Relaxed point defects in ZnMg8Se9 (P3m1)

Each is one defect in a periodic cell, named by the atoms that it adds and removes. Nearby atoms may have rearranged, and its site needn't be the most stable one. Unless it was free, the lattice is the bulk crystal's, which may come from another functional.

Mg in place of one Se atom (Mg33Se35Zn4, charge -4), relaxed in r2SCAN+rVV10:
72
Lattice="-5.754 -9.9662 0 -11.508 0 0 0 0 -12.6352" pbc="T T T"
Se -15.143 -8.87 -12.631
Se -9.541 -5.597 -12.625
Se -7.731 -2.185 -12.602
Mg -6.274 -9.618 -12.028
Mg -8.955 -8.071 -11.325
Mg -13.347 -7.774 -11.117
Zn -5.958 -7.348 -11.078
Mg -11.475 -4.464 -11.123
Mg -7.725 -4.41 -11.113
Mg -3.841 -4.415 -11.142
Zn -9.622 -1.128 -11.097
Mg -5.791 -1.062 -11.111
Zn -2.338 -1.078 -11.108
Se -13.432 -9.943 -9.474
Se -11.574 -6.596 -9.45
Se -3.87 -6.574 -9.51
Se -9.607 -3.298 -9.495
Se -5.788 -3.284 -9.531
Se -1.984 -3.288 -9.522
Se -9.716 -9.909 -9.369
Se -7.767 -6.526 -9.358
Se -11.417 -0.04 -9.328
Mg -5.784 -7.74 -7.987
Mg -1.937 -1.065 -7.983
Mg -13.47 -7.709 -7.927
Mg -9.689 -7.688 -7.903
Mg -11.571 -4.402 -7.929
Mg -7.727 -4.367 -7.878
Mg -3.875 -4.399 -7.94
Mg -9.598 -1.095 -7.911
Mg -5.82 -1.07 -7.878
Se -5.798 -5.491 -6.372
Se -7.739 -2.182 -6.375
Se -3.899 -2.207 -6.371
Se -15.369 -8.806 -6.318
Se -11.581 -8.82 -6.294
Se -7.739 -8.824 -6.325
Se -13.467 -5.518 -6.322
Se -9.664 -5.495 -6.301
Se -11.567 -2.23 -6.316
Mg -5.816 -9.944 -4.803
Mg -3.858 -6.591 -4.779
Mg -1.98 -3.351 -4.784
Mg -5.822 -3.299 -4.791
Mg -13.517 -9.945 -4.727
Mg -9.683 -9.942 -4.669
Mg -11.523 -6.639 -4.719
Mg -7.75 -6.6 -4.69
Mg -9.656 -3.273 -4.723
Se -5.758 -7.651 -3.289
Se -2.026 -1.188 -3.3
Se -9.598 -7.754 -3.178
Se -13.436 -7.721 -3.157
Se -11.546 -4.452 -3.158
Se -7.737 -4.367 -3.227
Se -3.865 -4.433 -3.194
Se -9.676 -1.075 -3.184
Se -5.873 -1.115 -3.25
Zn -6.004 -9.861 -1.859
Mg -5.864 -3.257 -1.671
Mg -13.372 -9.955 -1.544
Mg -15.375 -6.702 -1.538
Mg -11.432 -6.693 -1.526
Mg -9.595 -3.368 -1.533
Mg -13.403 -3.299 -1.547
Mg -7.497 -7.217 -1.173
Mg -8.799 -9.857 -1.063
Se -5.779 -5.389 -0.135
Se -3.966 -2.272 -0.143
Se -11.397 -8.885 -0.005
Se -13.423 -5.549 -0.034
Se -11.431 -2.374 -0.008

Mg in place of one Se atom (Mg33Se35Zn4, charge +3, atomic moments summing to 0.2 μB), loosely relaxed in r2SCAN+rVV10:
72
Lattice="-5.754 -9.9662 0 -11.508 0 0 0 0 -12.6352" pbc="T T T"
Se -11.505 -8.821 -12.629
Se -15.517 -8.714 -12.617
Se -9.614 -5.566 -12.63
Se -5.812 -5.578 -12.629
Se -11.626 -2.161 -12.608
Se -3.79 -2.117 -12.611
Mg -13.464 -7.692 -11.061
Mg -11.558 -4.437 -11.06
Mg -7.708 -4.415 -11.069
Mg -3.877 -4.4 -11.088
Mg -5.79 -1.077 -11.065
Mg -9.711 -7.681 -11.003
Zn -5.716 -7.583 -10.93
Zn -2.09 -1.237 -10.883
Zn -9.746 -1.078 -10.451
Se -5.945 -9.867 -9.667
Se -7.71 -6.64 -9.563
Se -13.507 -9.939 -9.497
Se -9.635 -9.921 -9.53
Se -11.565 -6.613 -9.462
Se -3.881 -6.617 -9.475
Se -9.631 -3.311 -9.476
Se -5.791 -3.29 -9.491
Se -1.948 -3.305 -9.469
Mg -13.49 -7.721 -7.86
Mg -9.631 -7.728 -7.87
Mg -5.815 -7.708 -7.877
Mg -11.562 -4.401 -7.85
Mg -7.682 -4.4 -7.881
Mg -3.901 -4.392 -7.884
Mg -5.797 -1.107 -7.88
Mg -1.988 -1.078 -7.86
Mg -9.585 -1.115 -7.685
Se -11.557 -8.84 -6.356
Se -7.716 -8.83 -6.35
Se -9.627 -5.511 -6.356
Se -15.419 -8.85 -6.31
Se -13.483 -5.504 -6.336
Se -5.806 -5.517 -6.341
Se -11.55 -2.16 -6.305
Se -7.703 -2.199 -6.285
Se -3.877 -2.185 -6.337
Mg -13.45 -9.925 -4.794
Mg -9.625 -9.92 -4.798
Mg -11.547 -6.623 -4.799
Mg -7.735 -6.632 -4.793
Mg -3.887 -6.602 -4.805
Mg -9.637 -3.328 -4.785
Mg -5.777 -3.315 -4.806
Mg -1.979 -3.301 -4.798
Mg -5.841 -9.913 -4.733
Se -13.475 -7.706 -3.21
Se -5.832 -7.707 -3.172
Se -11.575 -4.415 -3.211
Se -7.707 -4.424 -3.207
Se -3.891 -4.395 -3.179
Se -5.759 -1.093 -3.211
Se -1.98 -1.059 -3.156
Se -9.632 -7.736 -3.143
Se -9.651 -1.067 -3.045
Mg -13.204 -9.806 -1.714
Mg -9.65 -3.571 -1.687
Mg -9.668 -9.962 -1.62
Mg -11.566 -6.604 -1.595
Mg -7.717 -6.567 -1.624
Mg -3.873 -6.583 -1.631
Mg -5.781 -3.315 -1.644
Mg -1.972 -3.304 -1.62
Mg -6.165 -9.716 -1.533
Zn -9.614 -1.047 -0.522
Se -13.468 -5.499 -0.018
Se -7.624 -2.242 -0.029

Mg in place of one Se atom (Mg33Se35Zn4, charge +1, atomic moments summing to 0.6 μB), loosely relaxed in r2SCAN+rVV10:
72
Lattice="-5.754 -9.9662 0 -11.508 0 0 0 0 -12.6352" pbc="T T T"
Se -5.793 -5.611 -12.62
Se -13.432 -5.548 -12.634
Se -11.495 -2.254 -12.613
Se -7.734 -2.182 -12.624
Se -15.386 -8.82 -12.533
Mg -6.558 -9.658 -12.205
Mg -13.402 -7.754 -11.074
Mg -11.504 -4.411 -11.096
Mg -7.703 -4.402 -11.093
Mg -3.828 -4.439 -11.09
Zn -9.621 -1.135 -11.076
Mg -5.829 -1.105 -11.08
Mg -9.619 -7.755 -11.037
Zn -2.396 -1.318 -10.896
Zn -5.537 -7.418 -10.841
Se -13.438 -9.953 -9.49
Se -5.72 -9.903 -9.54
Se -7.645 -6.663 -9.544
Se -11.496 -6.62 -9.473
Se -9.589 -3.306 -9.496
Se -5.758 -3.314 -9.514
Se -1.939 -3.304 -9.486
Se -9.679 -9.943 -9.432
Se -15.272 -6.574 -9.425
Mg -13.383 -7.774 -7.869
Mg -9.598 -7.723 -7.857
Mg -5.739 -7.736 -7.864
Mg -11.487 -4.41 -7.888
Mg -7.669 -4.388 -7.898
Mg -3.866 -4.367 -7.867
Mg -9.58 -1.08 -7.936
Mg -5.808 -1.113 -7.869
Mg -1.919 -1.062 -7.912
Se -5.774 -5.503 -6.351
Se -11.518 -2.193 -6.364
Se -15.335 -8.837 -6.334
Se -11.509 -8.84 -6.293
Se -7.679 -8.837 -6.347
Se -13.423 -5.523 -6.335
Se -9.59 -5.521 -6.329
Se -7.7 -2.19 -6.315
Se -3.855 -2.192 -6.337
Mg -5.757 -9.951 -4.884
Mg -7.689 -6.613 -4.786
Mg -3.819 -6.603 -4.787
Mg -9.625 -3.295 -4.761
Mg -5.772 -3.301 -4.763
Mg -1.938 -3.339 -4.785
Mg -3.857 0.001 -4.769
Mg -13.447 -9.944 -4.745
Mg -11.521 -6.633 -4.747
Se -5.758 -7.678 -3.243
Se -11.522 -4.435 -3.175
Se -7.708 -4.404 -3.161
Se -3.86 -4.425 -3.156
Se -9.637 -1.075 -3.152
Se -5.796 -1.101 -3.153
Se -1.968 -1.137 -3.221
Se -9.554 -7.785 -3.12
Se -13.438 -7.749 -3.142
Zn -5.845 -9.876 -2.046
Mg -15.345 -6.652 -1.572
Mg -11.508 -6.647 -1.565
Mg -7.656 -6.636 -1.618
Mg -13.412 -3.321 -1.564
Mg -9.636 -3.3 -1.552
Mg -5.829 -3.317 -1.602
Mg -3.829 -0.051 -1.587
Mg -13.465 -9.953 -1.547
Se -11.437 -8.873 -0.002
Se -9.555 -5.609 -0.009
Se -3.903 -2.257 -0.039

Mg in place of one Se atom (Mg33Se35Zn4, charge -1, atomic moments summing to 0.5 μB), relaxed in r2SCAN+rVV10:
72
Lattice="-5.754 -9.9662 0 -11.508 0 0 0 0 -12.6352" pbc="T T T"
Se -15.301 -8.899 -12.623
Se -11.377 -8.861 -12.633
Se -9.504 -5.581 -12.627
Se -7.677 -2.179 -12.615
Mg -6.264 -9.801 -12.047
Zn -6.774 -7.424 -11.372
Mg -13.51 -7.763 -11.082
Mg -3.818 -4.511 -11.079
Mg -11.486 -4.415 -11.097
Mg -7.664 -4.347 -11.058
Mg -5.755 -1.085 -11.1
Mg -9.557 -7.728 -11.008
Zn -9.5 -1.115 -11.009
Zn -2.35 -1.342 -10.888
Se -15.327 -6.618 -9.479
Se -11.5 -6.632 -9.482
Se -13.419 -3.365 -9.48
Se -9.552 -3.285 -9.501
Se -5.724 -3.292 -9.534
Se -7.63 0 -9.488
Se -9.612 -9.905 -9.435
Se -11.418 -0.055 -9.412
Se -7.733 -6.471 -9.267
Mg -5.703 -7.759 -8.051
Mg -13.452 -7.73 -7.914
Mg -3.828 -4.464 -7.917
Mg -11.444 -4.422 -7.89
Mg -9.565 -1.085 -7.886
Mg -5.74 -1.108 -7.893
Mg -1.837 -1.095 -7.914
Mg -9.601 -7.705 -7.801
Mg -7.632 -4.313 -7.834
Se -3.822 -2.234 -6.395
Se -7.625 -8.857 -6.342
Se -15.329 -8.831 -6.325
Se -11.521 -8.846 -6.314
Se -13.377 -5.546 -6.34
Se -9.586 -5.501 -6.27
Se -5.722 -5.521 -6.342
Se -11.482 -2.238 -6.33
Se -7.633 -2.177 -6.336
Mg -15.291 -6.614 -4.795
Mg -7.636 -6.628 -4.813
Mg -13.418 -3.403 -4.819
Mg -5.698 -3.331 -4.779
Mg -3.834 -0.026 -4.841
Mg -13.467 -9.96 -4.747
Mg -11.49 -6.639 -4.74
Mg -9.575 -3.272 -4.742
Mg -11.458 -0.024 -4.711
Se -1.983 -1.231 -3.358
Se -5.737 -7.673 -3.256
Se -9.534 -7.788 -3.155
Se -3.814 -4.458 -3.151
Se -7.664 -4.409 -3.187
Se -9.587 -1.108 -3.222
Se -5.77 -1.103 -3.182
Se -13.401 -7.752 -3.146
Se -11.496 -4.454 -3.147
Zn -6.983 -9.341 -1.843
Mg -11.464 -6.657 -1.551
Mg -7.638 -6.575 -1.596
Mg -13.353 -3.299 -1.562
Mg -5.789 -3.308 -1.615
Mg -9.576 -3.247 -1.6
Mg -3.871 -0.095 -1.611
Mg -7.783 -0.014 -1.583
Mg -15.348 -6.72 -1.539
Se -3.851 -2.258 -0.066
Se -13.403 -5.57 -0.015
Se -5.738 -5.463 -0.047
Se -11.397 -2.329 -0.008

Mg in place of one Se atom (Mg33Se35Zn4, charge -3, atomic moments summing to 0.4 μB), relaxed in r2SCAN+rVV10:
72
Lattice="-5.754 -9.9662 0 -11.508 0 0 0 0 -12.6352" pbc="T T T"
Se -15.166 -8.872 -12.627
Se -11.351 -8.897 -12.622
Se -9.499 -5.629 -12.618
Se -11.422 -2.359 -12.633
Se -7.736 -2.175 -12.594
Mg -6.306 -9.622 -12.049
Mg -8.998 -8.06 -11.246
Mg -13.362 -7.766 -11.109
Zn -6.011 -7.331 -11.094
Mg -11.473 -4.464 -11.116
Mg -7.708 -4.398 -11.1
Mg -3.83 -4.421 -11.142
Zn -9.614 -1.13 -11.08
Mg -5.791 -1.081 -11.098
Zn -2.392 -1.063 -11.108
Se -13.447 -9.951 -9.487
Se -11.571 -6.6 -9.455
Se -3.895 -6.591 -9.542
Se -9.606 -3.292 -9.5
Se -5.785 -3.287 -9.526
Se -1.98 -3.276 -9.544
Se -9.724 -9.916 -9.352
Se -11.438 -0.027 -9.365
Se -7.764 -6.521 -9.346
Mg -5.786 -7.738 -7.972
Mg -1.938 -1.073 -7.977
Mg -13.47 -7.715 -7.929
Mg -9.695 -7.685 -7.882
Mg -11.566 -4.405 -7.931
Mg -7.725 -4.356 -7.864
Mg -3.876 -4.4 -7.949
Mg -9.616 -1.086 -7.913
Mg -5.831 -1.078 -7.865
Se -5.795 -5.486 -6.371
Se -7.749 -2.173 -6.363
Se -3.901 -2.207 -6.37
Se -15.368 -8.807 -6.327
Se -11.573 -8.817 -6.274
Se -7.734 -8.829 -6.329
Se -13.467 -5.517 -6.341
Se -9.662 -5.503 -6.281
Se -11.562 -2.23 -6.328
Mg -5.807 -9.947 -4.825
Mg -3.845 -6.581 -4.79
Mg -1.98 -3.362 -4.793
Mg -5.82 -3.294 -4.789
Mg -9.67 -9.959 -4.678
Mg -13.521 -9.944 -4.721
Mg -11.522 -6.64 -4.715
Mg -7.733 -6.602 -4.7
Mg -9.659 -3.266 -4.718
Se -5.737 -7.642 -3.295
Se -2.011 -1.204 -3.3
Se -11.532 -4.465 -3.151
Se -7.738 -4.369 -3.22
Se -3.86 -4.434 -3.193
Se -9.693 -1.062 -3.161
Se -5.868 -1.106 -3.238
Se -9.542 -7.793 -3.115
Se -13.417 -7.727 -3.147
Zn -6.028 -9.824 -1.902
Mg -5.866 -3.254 -1.676
Mg -13.399 -3.315 -1.552
Mg -13.382 -9.957 -1.546
Mg -15.351 -6.682 -1.547
Mg -11.421 -6.698 -1.518
Mg -9.59 -3.365 -1.535
Mg -7.471 -7.148 -1.239
Mg -8.867 -9.902 -1.137
Se -5.769 -5.386 -0.14
Se -3.962 -2.285 -0.147
Se -13.401 -5.555 -0.031

Zn in place of one Se atom (Mg32Se35Zn5, charge +2), relaxed in r2SCAN+rVV10:
72
Lattice="-5.754 -9.9662 0 -11.508 0 0 0 0 -12.6352" pbc="T T T"
Se -15.508 -8.883 -12.626
Se -5.789 -5.591 -12.61
Se -13.437 -5.535 -12.628
Se -7.725 -2.181 -12.629
Se -3.802 -2.163 -12.606
Se -11.577 -2.085 -12.623
Zn -7.257 -9.074 -12.458
Mg -13.417 -7.737 -11.057
Mg -11.506 -4.432 -11.069
Mg -7.688 -4.396 -11.083
Mg -3.841 -4.423 -11.066
Zn -9.623 -1.093 -11.058
Mg -5.785 -1.106 -11.075
Mg -9.702 -7.68 -11.015
Zn -5.552 -7.585 -10.892
Zn -1.959 -1.362 -10.887
Se -9.549 -9.957 -9.555
Se -5.807 -9.929 -9.638
Se -7.651 -6.675 -9.572
Se -13.449 -9.952 -9.513
Se -15.308 -6.622 -9.456
Se -13.42 -3.359 -9.457
Se -9.601 -3.294 -9.52
Se -5.746 -3.318 -9.483
Se -11.511 -6.629 -9.447
Mg -13.413 -7.769 -7.855
Mg -9.572 -7.76 -7.88
Mg -5.765 -7.742 -7.876
Mg -11.483 -4.421 -7.858
Mg -7.668 -4.409 -7.896
Mg -9.575 -1.111 -7.917
Mg -5.765 -1.112 -7.892
Mg -1.93 -1.098 -7.875
Mg -3.867 -4.406 -7.838
Se -15.365 -8.863 -6.343
Se -11.495 -8.862 -6.333
Se -7.666 -8.86 -6.338
Se -13.43 -5.532 -6.32
Se -9.579 -5.541 -6.34
Se -5.767 -5.545 -6.321
Se -11.513 -2.191 -6.343
Se -7.679 -2.208 -6.336
Se -3.829 -2.195 -6.313
Mg -9.581 -9.952 -4.768
Mg -5.761 -9.96 -4.783
Mg -13.419 -9.947 -4.799
Mg -7.677 -6.656 -4.773
Mg -11.517 -6.638 -4.762
Mg -3.84 -6.644 -4.762
Mg -9.606 -3.341 -4.8
Mg -5.759 -3.317 -4.782
Mg -1.919 -3.323 -4.76
Se -13.446 -7.763 -3.159
Se -11.517 -4.415 -3.163
Se -7.68 -4.412 -3.192
Se -3.86 -4.421 -3.153
Se -9.561 -1.136 -3.187
Se -5.771 -1.112 -3.187
Se -9.572 -7.764 -3.115
Se -5.797 -7.797 -3.091
Se -1.904 -1.057 -3.086
Zn -11.307 -0.142 -1.78
Mg -11.533 -6.629 -1.583
Mg -3.846 -6.635 -1.576
Mg -7.689 -6.52 -1.64
Mg -9.595 -3.327 -1.578
Mg -5.782 -3.305 -1.589
Mg -1.931 -3.323 -1.57
Mg -3.941 -0.05 -1.631
Mg -7.669 -0.006 -1.587
Se -11.491 -8.847 -0.004
Se -9.594 -5.551 -0.01

Zn in place of one Se atom (Mg32Se35Zn5, charge -2), relaxed in r2SCAN+rVV10:
72
Lattice="-5.754 -9.9662 0 -11.508 0 0 0 0 -12.6352" pbc="T T T"
Zn -7.392 -9.009 -12.576
Se -15.505 -8.874 -12.563
Se -5.754 -5.48 -12.628
Se -7.679 -2.149 -12.578
Zn -1.611 -0.981 -11.162
Mg -13.481 -7.78 -11.093
Mg -9.374 -7.752 -11.105
Mg -11.486 -4.499 -11.089
Mg -7.653 -4.4 -11.072
Mg -3.816 -4.381 -11.12
Zn -9.725 -1.093 -11.102
Mg -5.675 -1.06 -11.087
Zn -5.99 -7.801 -10.932
Se -13.392 -9.956 -9.485
Se -9.559 -9.909 -9.464
Se -11.495 -6.641 -9.493
Se -3.87 -6.634 -9.513
Se -13.403 -3.289 -9.538
Se -9.554 -3.316 -9.485
Se -5.724 -3.27 -9.493
Se -7.67 -6.545 -9.36
Se -11.33 -0.034 -9.319
Mg -1.874 -1.088 -7.978
Mg -13.443 -7.755 -7.924
Mg -9.602 -7.742 -7.885
Mg -5.72 -7.731 -7.866
Mg -11.501 -4.413 -7.92
Mg -7.661 -4.364 -7.853
Mg -3.824 -4.41 -7.94
Mg -9.513 -1.12 -7.866
Mg -5.727 -1.048 -7.91
Se -3.838 -2.206 -6.376
Se -7.66 -8.851 -6.329
Se -15.323 -8.835 -6.276
Se -11.53 -8.833 -6.303
Se -13.433 -5.541 -6.345
Se -9.598 -5.518 -6.301
Se -5.74 -5.491 -6.332
Se -11.493 -2.234 -6.313
Se -7.658 -2.187 -6.294
Mg -11.524 -6.631 -4.753
Mg -7.651 -6.63 -4.752
Mg -13.428 -3.372 -4.804
Mg -3.858 -0.001 -4.803
Mg -5.775 -9.963 -4.72
Mg -13.453 -9.942 -4.698
Mg -3.858 -6.628 -4.742
Mg -9.602 -3.304 -4.721
Mg -5.73 -3.303 -4.733
Se -1.978 -1.219 -3.309
Se -9.601 -7.752 -3.206
Se -5.763 -7.722 -3.22
Se -11.511 -4.461 -3.159
Se -3.834 -4.442 -3.166
Se -5.776 -1.09 -3.163
Se -13.451 -7.748 -3.118
Se -7.669 -4.427 -3.148
Se -9.656 -1.09 -3.099
Mg -9.473 -9.936 -1.628
Mg -11.487 -6.646 -1.553
Mg -13.409 -3.327 -1.55
Zn -0.305 -0.199 -1.562
Mg -13.502 -9.948 -1.508
Mg -7.66 -6.815 -1.484
Mg -3.918 -6.686 -1.536
Mg -9.504 -3.36 -1.543
Mg -5.749 -3.291 -1.536
Se -3.816 -2.165 -0.07
Se -11.464 -8.842 -0.017
Se -13.444 -5.579 -0.015
Se -9.538 -5.58 0
Se -11.359 -2.429 -0.012

Zn in place of one Se atom (Mg32Se35Zn5, charge -4), relaxed in r2SCAN+rVV10:
72
Lattice="-5.754 -9.9662 0 -11.508 0 0 0 0 -12.6352" pbc="T T T"
Se -15.094 -8.882 -12.623
Se -9.573 -5.579 -12.63
Se -7.717 -2.191 -12.566
Zn -7.334 -8.941 -12.547
Mg -9.268 -7.906 -11.209
Zn -9.908 -0.958 -11.231
Zn -1.912 -0.897 -11.239
Mg -13.35 -7.775 -11.083
Zn -5.823 -7.838 -11.122
Mg -11.483 -4.469 -11.088
Mg -7.676 -4.456 -11.087
Mg -3.86 -4.402 -11.145
Mg -5.733 -1.084 -11.079
Se -13.394 -9.956 -9.452
Se -11.514 -6.631 -9.471
Se -3.856 -6.634 -9.54
Se -9.585 -3.321 -9.481
Se -5.764 -3.301 -9.499
Se -1.936 -3.302 -9.53
Se -9.656 -9.938 -9.374
Se -7.716 -6.575 -9.364
Se -11.363 -0.072 -9.312
Mg -5.749 -7.753 -7.969
Mg -3.847 -4.418 -7.957
Mg -1.908 -1.1 -8.002
Mg -13.445 -7.757 -7.918
Mg -9.619 -7.73 -7.894
Mg -11.523 -4.4 -7.925
Mg -7.724 -4.408 -7.883
Mg -9.536 -1.129 -7.909
Mg -5.781 -1.058 -7.88
Se -5.771 -5.5 -6.368
Se -3.873 -2.22 -6.365
Se -7.682 -8.858 -6.324
Se -15.339 -8.834 -6.292
Se -11.545 -8.833 -6.27
Se -13.452 -5.531 -6.339
Se -9.637 -5.52 -6.28
Se -11.531 -2.237 -6.292
Se -7.691 -2.209 -6.32
Mg -3.866 -6.616 -4.766
Mg -5.766 -3.323 -4.751
Mg -1.962 -3.333 -4.777
Mg -13.476 -9.955 -4.707
Mg -5.789 -9.955 -4.673
Mg -11.544 -6.632 -4.731
Mg -7.68 -6.631 -4.748
Mg -9.633 -3.297 -4.709
Mg -3.862 -0.011 -4.734
Se -5.747 -7.678 -3.274
Se -1.988 -1.177 -3.265
Se -9.613 -7.748 -3.2
Se -7.707 -4.422 -3.177
Se -3.844 -4.439 -3.189
Se -5.797 -1.112 -3.192
Se -13.439 -7.733 -3.141
Se -11.542 -4.449 -3.149
Se -9.636 -1.098 -3.126
Mg -5.808 -3.284 -1.566
Mg -11.49 -6.659 -1.535
Mg -3.923 -6.711 -1.524
Mg -9.552 -3.358 -1.52
Mg -1.933 -3.277 -1.542
Mg -7.603 -0.027 -1.528
Mg -9.248 -9.829 -1.379
Mg -7.646 -6.875 -1.43
Zn -0.145 -0.005 -1.446
Se -5.771 -5.425 -0.087
Se -3.922 -2.235 -0.095
Se -11.412 -8.864 -0.006
Se -13.439 -5.544 -0.024
Se -11.419 -2.402 -0.012

Zn in place of one Se atom (Mg32Se35Zn5, charge +1, atomic moments summing to 0.5 μB), relaxed in r2SCAN+rVV10:
72
Lattice="-5.754 -9.9662 0 -11.508 0 0 0 0 -12.6352" pbc="T T T"
Zn -7.123 -9.12 -12.579
Se -15.426 -8.838 -12.559
Se -5.781 -5.584 -12.62
Se -11.556 -2.178 -12.561
Se -7.715 -2.184 -12.62
Se -3.777 -2.152 -12.606
Mg -13.422 -7.75 -11.074
Mg -11.499 -4.436 -11.082
Mg -7.683 -4.406 -11.077
Mg -3.829 -4.428 -11.081
Zn -9.625 -1.089 -11.078
Mg -5.773 -1.1 -11.073
Mg -9.582 -7.733 -11.037
Zn -5.648 -7.631 -10.898
Zn -1.925 -1.298 -10.886
Se -5.763 -9.959 -9.563
Se -13.431 -9.959 -9.493
Se -11.495 -6.646 -9.475
Se -7.656 -6.633 -9.503
Se -3.829 -6.628 -9.472
Se -13.426 -3.353 -9.459
Se -9.589 -3.304 -9.505
Se -5.749 -3.312 -9.5
Se -3.796 -0.004 -9.527
Mg -13.419 -7.764 -7.877
Mg -9.583 -7.751 -7.881
Mg -5.768 -7.743 -7.875
Mg -11.485 -4.43 -7.876
Mg -7.676 -4.397 -7.888
Mg -3.872 -4.412 -7.868
Mg -9.583 -1.11 -7.921
Mg -5.773 -1.109 -7.892
Mg -1.926 -1.104 -7.87
Se -15.366 -8.859 -6.337
Se -11.505 -8.855 -6.321
Se -7.678 -8.855 -6.341
Se -13.435 -5.535 -6.323
Se -9.594 -5.537 -6.319
Se -5.772 -5.523 -6.338
Se -11.517 -2.202 -6.337
Se -7.693 -2.198 -6.319
Se -3.857 -2.208 -6.338
Mg -13.45 -9.945 -4.772
Mg -5.784 -9.95 -4.777
Mg -11.518 -6.639 -4.754
Mg -7.673 -6.635 -4.786
Mg -3.849 -6.629 -4.767
Mg -9.626 -3.313 -4.77
Mg -5.764 -3.317 -4.772
Mg -1.942 -3.332 -4.771
Mg -3.842 -0.004 -4.785
Se -13.437 -7.758 -3.153
Se -5.774 -7.715 -3.182
Se -11.519 -4.427 -3.153
Se -7.697 -4.387 -3.184
Se -3.861 -4.425 -3.151
Se -5.797 -1.111 -3.175
Se -1.956 -1.132 -3.197
Se -9.556 -7.775 -3.114
Se -9.631 -1.094 -3.131
Zn -11.482 -0.043 -1.785
Mg -7.661 -6.522 -1.656
Mg -3.905 -0.07 -1.654
Mg -13.455 -9.957 -1.553
Mg -3.844 -6.652 -1.569
Mg -11.51 -6.643 -1.567
Mg -13.423 -3.32 -1.568
Mg -5.777 -3.307 -1.575
Mg -9.618 -3.309 -1.546
Se -11.442 -8.862 -0.007
Se -9.559 -5.576 -0.011
Se -13.429 -5.541 -0.001

Zn in place of one Se atom (Mg32Se35Zn5, charge -1, atomic moments summing to 0.5 μB), relaxed in r2SCAN+rVV10:
72
Lattice="-5.754 -9.9662 0 -11.508 0 0 0 0 -12.6352" pbc="T T T"
Se -15.441 -8.868 -12.575
Se -11.435 -2.343 -12.601
Se -7.695 -2.155 -12.585
Zn -7.204 -9.056 -12.535
Mg -13.467 -7.777 -11.096
Mg -11.468 -4.481 -11.096
Mg -7.654 -4.398 -11.067
Mg -3.81 -4.412 -11.106
Zn -9.685 -1.072 -11.107
Mg -5.701 -1.077 -11.078
Mg -9.416 -7.75 -11.035
Zn -1.781 -1.127 -11.024
Zn -5.932 -7.666 -10.938
Se -13.402 -9.958 -9.484
Se -9.552 -9.931 -9.464
Se -11.499 -6.648 -9.486
Se -3.872 -6.635 -9.514
Se -13.408 -3.304 -9.522
Se -9.563 -3.308 -9.492
Se -5.735 -3.28 -9.499
Se -7.683 -6.537 -9.353
Se -11.417 -0.023 -9.401
Mg -13.443 -7.763 -7.915
Mg -9.605 -7.736 -7.863
Mg -5.745 -7.738 -7.879
Mg -11.482 -4.422 -7.911
Mg -3.852 -4.414 -7.923
Mg -9.559 -1.113 -7.903
Mg -5.748 -1.075 -7.897
Mg -1.886 -1.096 -7.916
Mg -7.674 -4.357 -7.849
Se -13.432 -5.545 -6.351
Se -3.853 -2.212 -6.369
Se -15.344 -8.846 -6.307
Se -11.522 -8.84 -6.3
Se -7.672 -8.849 -6.329
Se -9.604 -5.525 -6.281
Se -5.752 -5.495 -6.335
Se -11.499 -2.233 -6.322
Se -7.681 -2.182 -6.297
Mg -5.778 -9.961 -4.761
Mg -7.651 -6.627 -4.764
Mg -3.849 -6.623 -4.762
Mg -13.439 -3.381 -4.806
Mg -3.857 -0.008 -4.801
Mg -13.468 -9.943 -4.716
Mg -11.509 -6.64 -4.739
Mg -9.613 -3.301 -4.721
Mg -5.744 -3.309 -4.743
Se -1.98 -1.221 -3.32
Se -5.749 -7.711 -3.235
Se -7.678 -4.411 -3.151
Se -3.836 -4.443 -3.163
Se -5.785 -1.096 -3.16
Se -9.543 -7.787 -3.138
Se -13.428 -7.749 -3.134
Se -11.509 -4.459 -3.148
Se -9.673 -1.088 -3.106
Zn -0.273 -0.117 -1.716
Mg -7.585 -6.682 -1.557
Mg -13.404 -3.334 -1.562
Mg -3.745 -0.06 -1.636
Mg -13.497 -9.948 -1.519
Mg -11.468 -6.66 -1.547
Mg -3.881 -6.683 -1.545
Mg -9.559 -3.335 -1.525
Mg -5.754 -3.28 -1.55
Se -11.394 -8.86 -0.006
Se -13.416 -5.572 -0.012
Se -9.503 -5.61 -0.001
Se -5.74 -5.458 -0.013
Se -3.789 -2.183 -0.03
